Relaxed point defects in Te3Bi2Th2Li4 (R-3m)

Each is one defect in a periodic cell, named by the atoms that it adds and removes. Nearby atoms may have rearranged, and its site needn't be the most stable one. Unless it was free, the lattice is the bulk crystal's, which may come from another functional.

One Te vacancy (Bi14Li28Te20Th14), relaxed in r2SCAN+D4:
76
Lattice="9.1881 7.9571 0 -20.6731 -3.9785 0 0 -2.6524 18.2063" pbc="T T T"
Te -13.784 -0.001 0.006
Te -9.187 -0.01 0.008
Te -4.602 0.004 0.008
Te -0.001 0 0.018
Te -6.89 3.977 0.007
Te -2.297 3.981 0.007
Te 2.306 3.983 0.009
Li -13.783 -2.652 0.931
Li -18.374 -2.649 0.906
Li -11.483 1.322 0.904
Li -6.905 1.328 0.941
Li -2.302 1.327 0.905
Li 0.005 5.291 0.941
Li 4.603 5.315 0.939
Li -9.182 -0.052 2.811
Li -13.798 -0.012 2.808
Li -4.645 0.023 2.812
Li -6.872 3.972 2.81
Li -2.3 4.001 2.809
Li 2.34 4.009 2.812
Li -0.003 0.002 2.858
Bi -18.328 -2.619 3.812
Bi -11.481 1.269 3.809
Bi -2.352 1.355 3.81
Bi -13.783 -2.651 3.864
Bi -6.953 1.337 3.883
Bi 0.022 5.25 3.881
Bi 4.632 5.352 3.881
Th -16.072 -1.309 5.727
Th -11.477 -1.336 5.727
Th -0.002 2.547 5.67
Th -9.284 2.708 5.675
Th -4.611 2.651 5.725
Th 6.988 6.687 5.668
Th -6.891 -1.325 5.752
Te -16.145 -3.982 7.384
Te -4.53 -0.019 7.391
Te -13.754 0.063 7.384
Te -9.203 0.062 7.393
Te -2.26 3.926 7.383
Te 2.251 3.935 7.392
Te -13.781 -2.653 10.805
Te -9.188 -2.652 10.812
Te -11.485 1.333 10.803
Te -6.891 1.324 10.811
Te -2.29 1.32 10.802
Te 2.29 1.32 10.803
Te 4.594 5.303 10.812
Th -18.375 -5.308 12.506
Th -11.486 -1.325 12.499
Th -6.891 -1.328 12.503
Th -2.297 -1.328 12.506
Th 4.593 2.649 12.497
Th -4.592 2.651 12.496
Th 0 2.652 12.504
Bi -16.076 -3.98 14.368
Bi -11.486 -3.978 14.368
Bi -9.189 -0.002 14.374
Bi -4.592 0.001 14.371
Bi 0.002 -0.001 14.375
Bi 2.299 3.975 14.37
Bi 6.89 3.976 14.371
Li -13.782 -2.654 15.415
Li -9.187 -2.658 15.415
Li -4.595 -2.652 15.415
Li -11.486 1.324 15.423
Li -6.891 1.325 15.415
Li -2.296 1.327 15.416
Li 2.301 1.325 15.417
Li -16.076 -3.978 17.301
Li -11.485 -3.981 17.301
Li -9.189 -0.004 17.305
Li -4.596 0.002 17.302
Li 0.003 0.001 17.306
Li 2.298 3.978 17.299
Li 6.888 3.98 17.304
